Relaxed structures from a DFT study of aniline adsorbed on Si0.5Ge0.5(100), with OH on each dimer's Si and H on its Ge, on alternate sides of the row

They can include metastable forms and reference structures, such as a clean host or a free molecule. Learned potentials proposed many of the starting structures, and made any amorphous part.

A slab (C6Ge28H31NO4Si28), relaxed in r2SCAN+rVV10 with the first 32 atoms held:
98
Lattice="11.0667 0 0 0 11.0667 0 0 0 32" pbc="T T F"
H 3.598 0.842 5.015
H 9.121 0.841 5.006
H 4.704 1.916 5.021
H 10.257 1.954 5.036
H 0.807 3.582 5.037
H 6.372 3.599 5.017
H 1.93 4.685 5.029
H 7.483 4.721 5.046
H 9.133 6.326 5.044
H 3.584 6.371 5
H 4.724 7.489 5.036
H 10.237 7.505 5.044
H 0.831 9.102 5.049
H 6.342 9.119 5.042
H 1.928 10.234 5.017
H 7.467 10.225 5.018
Ge 2.767 0 5.959
Ge 8.3 0 5.959
Si 0 2.767 5.959
Ge 5.533 2.767 5.959
Ge 2.767 5.533 5.959
Si 8.3 5.533 5.959
Si 0 8.3 5.959
Si 5.533 8.3 5.959
Si 1.383 1.383 7.343
Ge 6.917 1.383 7.343
Si 4.15 4.15 7.343
Ge 9.683 4.15 7.343
Si 1.383 6.917 7.343
Si 6.917 6.917 7.343
Ge 4.15 9.683 7.343
Ge 9.683 9.683 7.343
Si 2.724 2.81 8.677
Si 0.051 5.519 8.704
Ge 5.535 5.529 8.72
Ge 2.752 8.272 8.742
Si 8.258 8.305 8.69
Si 5.548 11.054 8.714
Ge 0.006 0.037 8.762
Ge 8.336 2.732 8.783
Ge 4.122 1.394 9.991
Ge 9.67 6.909 9.993
Si 1.372 4.139 10.136
Si 6.935 4.151 10.052
Si 1.402 9.693 10.066
Si 9.725 1.395 10.222
Ge 4.154 6.908 10.219
Ge 6.901 9.67 10.163
Si 8.293 5.52 11.338
Ge 5.53 2.79 11.385
Ge 11.057 8.327 11.394
Si 2.79 11.045 11.356
Ge 8.338 0.001 11.62
Si 0.046 2.768 11.566
Ge 2.725 5.494 11.64
Si 5.524 8.303 11.62
Si 1.476 1.294 12.793
Si 6.974 6.821 12.778
Ge 6.838 1.436 12.926
Ge 9.649 4.229 12.851
Si 9.755 9.626 12.924
Si 4.091 9.763 12.852
Ge 4.218 4.081 12.995
Ge 1.285 6.984 12.973
Si 5.05 0.418 14.142
Ge 7.782 3.327 14.149
Si 6.072 5.102 14.13
Ge 8.755 7.77 14.059
Ge 2.249 8.904 14.143
Si 0.486 10.639 14.061
Ge 3.281 2.135 14.16
Si 10.492 6.053 14.154
H 8.248 8.063 15.476
O 0.031 0.148 15.573
H 2.813 2.46 15.594
H 8.192 2.978 15.595
H 2.64 8.584 15.597
O 5.68 5.604 15.662
O 10.771 5.609 15.726
O 5.486 11.031 15.668
H 6.443 10.92 15.844
H 0.606 0.845 15.907
H 6.262 6.265 16.052
H 10.34 6.159 16.391
H 8.976 0.228 16.554
N 8.118 10.856 16.87
H 10.482 9.68 17.25
H 7.602 0.423 17.468
C 8.35 9.596 17.465
C 9.641 9.077 17.571
H 6.259 9.211 17.78
C 7.265 8.816 17.878
C 9.84 7.791 18.059
H 10.854 7.416 18.157
C 8.76 7.004 18.445
C 7.473 7.531 18.36
H 6.622 6.936 18.672
H 8.917 6.003 18.827

A slab (C6Ge28H31NO4Si28), relaxed in r2SCAN+rVV10 with the first 32 atoms held:
98
Lattice="11.0667 0 0 0 11.0667 0 0 0 32" pbc="T T F"
H 3.598 0.842 5.015
H 9.121 0.841 5.006
H 4.704 1.916 5.021
H 10.257 1.954 5.036
H 0.807 3.582 5.037
H 6.372 3.599 5.017
H 1.93 4.685 5.029
H 7.483 4.721 5.046
H 9.133 6.326 5.044
H 3.584 6.371 5
H 4.724 7.489 5.036
H 10.237 7.505 5.044
H 0.831 9.102 5.049
H 6.342 9.119 5.042
H 1.928 10.234 5.017
H 7.467 10.225 5.018
Ge 2.767 0 5.959
Ge 8.3 0 5.959
Si 0 2.767 5.959
Ge 5.533 2.767 5.959
Ge 2.767 5.533 5.959
Si 8.3 5.533 5.959
Si 0 8.3 5.959
Si 5.533 8.3 5.959
Si 1.383 1.383 7.343
Ge 6.917 1.383 7.343
Si 4.15 4.15 7.343
Ge 9.683 4.15 7.343
Si 1.383 6.917 7.343
Si 6.917 6.917 7.343
Ge 4.15 9.683 7.343
Ge 9.683 9.683 7.343
Si 2.721 2.81 8.678
Si 0.046 5.518 8.703
Ge 5.537 5.529 8.723
Ge 2.755 8.275 8.737
Si 8.257 8.305 8.691
Si 5.545 11.053 8.714
Ge 0 0.042 8.763
Ge 8.333 2.737 8.782
Ge 4.117 1.391 9.993
Ge 9.664 6.904 9.995
Si 1.361 4.134 10.134
Si 6.936 4.152 10.062
Si 1.402 9.695 10.056
Si 9.714 1.4 10.223
Ge 4.156 6.914 10.214
Ge 6.903 9.676 10.164
Ge 5.532 2.78 11.385
Si 8.286 5.528 11.358
Ge 11.064 8.323 11.376
Si 2.773 11.051 11.36
Ge 8.334 0.006 11.632
Si 0.025 2.771 11.573
Ge 2.721 5.495 11.615
Si 5.532 8.307 11.62
Si 1.444 1.289 12.802
Si 6.974 6.838 12.806
Si 4.078 9.752 12.843
Ge 9.636 4.233 12.876
Si 9.771 9.623 12.901
Ge 6.83 1.438 12.956
Ge 4.221 4.101 12.96
Ge 1.285 6.973 12.954
Si 4.978 0.443 14.108
Ge 3.247 2.182 14.119
Si 6.043 5.125 14.146
Ge 8.78 7.786 14.054
Ge 2.248 8.885 14.131
Si 0.484 10.614 14.079
Ge 7.753 3.348 14.175
Si 10.499 6.065 14.162
H 8.37 8.126 15.485
O 0.029 0.026 15.608
H 2.821 2.485 15.573
H 8.159 2.998 15.621
H 2.651 8.556 15.583
O 5.661 5.594 15.672
O 10.804 5.675 15.744
O 5.303 10.988 15.672
H 5.686 6.55 15.902
H 0.547 0.748 15.977
H 5.532 0.63 16.282
H 10.322 6.191 16.401
H 5.39 9.02 16.623
N 5.673 8.107 16.965
H 7.367 10.153 17.1
H 4.95 7.699 17.544
C 7.762 9.236 17.522
C 6.951 8.099 17.557
H 9.707 10.055 17.872
C 9.082 9.174 17.95
H 6.855 6.016 18.076
C 7.472 6.908 18.069
C 9.607 7.982 18.435
C 8.79 6.855 18.503
H 10.638 7.931 18.764
H 9.184 5.921 18.889

A slab (C6Ge28H31NO4Si28), relaxed in r2SCAN+rVV10 with the first 32 atoms held:
98
Lattice="11.0667 0 0 0 11.0667 0 0 0 32" pbc="T T F"
H 3.598 0.842 5.015
H 9.121 0.841 5.006
H 4.704 1.916 5.021
H 10.257 1.954 5.036
H 0.807 3.582 5.037
H 6.372 3.599 5.017
H 1.93 4.685 5.029
H 7.483 4.721 5.046
H 9.133 6.326 5.044
H 3.584 6.371 5
H 4.724 7.489 5.036
H 10.237 7.505 5.044
H 0.831 9.102 5.049
H 6.342 9.119 5.042
H 1.928 10.234 5.017
H 7.467 10.225 5.018
Ge 2.767 0 5.959
Ge 8.3 0 5.959
Si 0 2.767 5.959
Ge 5.533 2.767 5.959
Ge 2.767 5.533 5.959
Si 8.3 5.533 5.959
Si 0 8.3 5.959
Si 5.533 8.3 5.959
Si 1.383 1.383 7.343
Ge 6.917 1.383 7.343
Si 4.15 4.15 7.343
Ge 9.683 4.15 7.343
Si 1.383 6.917 7.343
Si 6.917 6.917 7.343
Ge 4.15 9.683 7.343
Ge 9.683 9.683 7.343
Si 2.725 2.808 8.676
Si 0.048 5.52 8.703
Ge 5.539 5.527 8.722
Ge 2.755 8.27 8.737
Si 8.258 8.307 8.691
Si 5.55 11.053 8.715
Ge -0.001 0.039 8.761
Ge 8.332 2.736 8.785
Ge 4.123 1.393 9.992
Ge 9.669 6.912 9.995
Si 1.363 4.133 10.129
Si 6.936 4.154 10.065
Si 1.397 9.687 10.052
Si 9.709 1.391 10.224
Ge 4.166 6.915 10.214
Ge 6.911 9.678 10.17
Si 2.779 11.037 11.337
Ge 5.541 2.776 11.394
Si 8.291 5.535 11.353
Ge 11.053 8.334 11.393
Si 0.028 2.761 11.557
Ge 2.728 5.494 11.609
Si 5.539 8.31 11.622
Ge 8.338 0 11.655
Si 1.447 1.274 12.762
Si 6.993 6.847 12.813
Si 4.092 9.765 12.832
Ge 9.639 4.228 12.854
Ge 1.309 6.989 12.941
Ge 6.824 1.428 12.977
Ge 4.206 4.088 12.963
Si 9.776 9.624 12.951
Si 4.966 0.449 14.138
Ge 3.227 2.16 14.089
Si 6.044 5.117 14.107
Si 10.552 6.036 14.133
Ge 8.8 7.764 14.119
Ge 2.275 8.891 14.129
Si 0.515 10.623 14.095
Ge 7.761 3.348 14.168
H 2.727 2.433 15.508
O 0.103 0.055 15.621
H 8.174 3.042 15.624
O 5.611 5.658 15.632
H 8.357 8.097 15.558
H 2.683 8.543 15.572
O 11.02 5.606 15.678
O 5.279 11.036 15.689
H 6.077 6.446 15.931
H 0.76 0.583 16.09
H 10.336 5.203 16.222
H 4.865 0.496 16.387
H 3.649 5.491 16.548
H 1.954 5.333 16.621
N 2.851 5.091 17.02
C 3.005 3.811 17.487
H 5.154 3.877 17.468
C 4.285 3.267 17.685
H 0.895 3.422 17.666
C 1.891 3.01 17.795
C 4.434 1.962 18.13
C 2.054 1.704 18.23
H 5.435 1.572 18.291
C 3.326 1.155 18.388
H 1.177 1.108 18.465
H 3.449 0.139 18.741

A slab (C6Ge28H31NO4Si28), relaxed in r2SCAN+rVV10 with the first 32 atoms held:
98
Lattice="11.0667 0 0 0 11.0667 0 0 0 32" pbc="T T F"
H 3.598 0.842 5.015
H 9.121 0.841 5.006
H 4.704 1.916 5.021
H 10.257 1.954 5.036
H 0.807 3.582 5.037
H 6.372 3.599 5.017
H 1.93 4.685 5.029
H 7.483 4.721 5.046
H 9.133 6.326 5.044
H 3.584 6.371 5
H 4.724 7.489 5.036
H 10.237 7.505 5.044
H 0.831 9.102 5.049
H 6.342 9.119 5.042
H 1.928 10.234 5.017
H 7.467 10.225 5.018
Ge 2.767 0 5.959
Ge 8.3 0 5.959
Si 0 2.767 5.959
Ge 5.533 2.767 5.959
Ge 2.767 5.533 5.959
Si 8.3 5.533 5.959
Si 0 8.3 5.959
Si 5.533 8.3 5.959
Si 1.383 1.383 7.343
Ge 6.917 1.383 7.343
Si 4.15 4.15 7.343
Ge 9.683 4.15 7.343
Si 1.383 6.917 7.343
Si 6.917 6.917 7.343
Ge 4.15 9.683 7.343
Ge 9.683 9.683 7.343
Si 2.724 2.808 8.675
Si 0.049 5.519 8.701
Ge 5.542 5.525 8.722
Ge 2.757 8.27 8.738
Si 8.257 8.307 8.691
Si 5.55 11.054 8.716
Ge 11.065 0.042 8.76
Ge 8.33 2.735 8.787
Ge 4.123 1.394 9.992
Ge 9.668 6.909 9.991
Si 1.397 9.69 10.048
Si 1.361 4.131 10.127
Si 6.939 4.155 10.071
Si 9.706 1.388 10.228
Ge 4.174 6.916 10.213
Ge 6.911 9.679 10.17
Si 2.781 11.035 11.336
Ge 5.538 2.778 11.398
Si 8.303 5.53 11.358
Ge 11.048 8.339 11.38
Si 0.021 2.764 11.559
Ge 2.728 5.498 11.598
Si 5.549 8.309 11.626
Ge 8.335 11.064 11.662
Si 1.439 1.27 12.755
Si 7.01 6.846 12.814
Si 4.095 9.763 12.833
Ge 9.646 4.23 12.873
Ge 1.298 6.986 12.915
Ge 6.823 1.434 12.982
Ge 4.2 4.097 12.964
Si 9.771 9.609 12.954
Si 4.959 0.456 14.133
Ge 3.212 2.165 14.083
Si 6.043 5.125 14.102
Ge 8.821 7.742 14.14
Ge 2.27 8.88 14.111
Si 0.512 10.615 14.086
Ge 7.76 3.35 14.179
Si 10.583 6.02 14.167
H 2.701 2.428 15.505
O 0.108 0.047 15.617
H 8.156 3.032 15.633
O 5.593 5.707 15.612
H 8.359 8.097 15.568
H 2.672 8.527 15.559
O 11.006 5.6 15.703
O 5.249 11.057 15.699
H 0.889 5.426 15.87
H 6.147 6.428 15.929
H 0.712 0.676 16.027
H 4.858 0.561 16.371
H 3.429 5.756 16.565
N 2.578 5.305 16.883
H 4.956 4.146 17.213
C 4.127 3.532 17.542
C 2.829 4.042 17.463
H 2.064 5.927 17.496
H 0.748 3.64 17.82
C 1.759 3.251 17.892
C 4.345 2.246 18.021
H 5.364 1.879 18.1
C 3.279 1.448 18.424
C 1.986 1.966 18.364
H 1.147 1.362 18.69
H 3.45 0.447 18.799
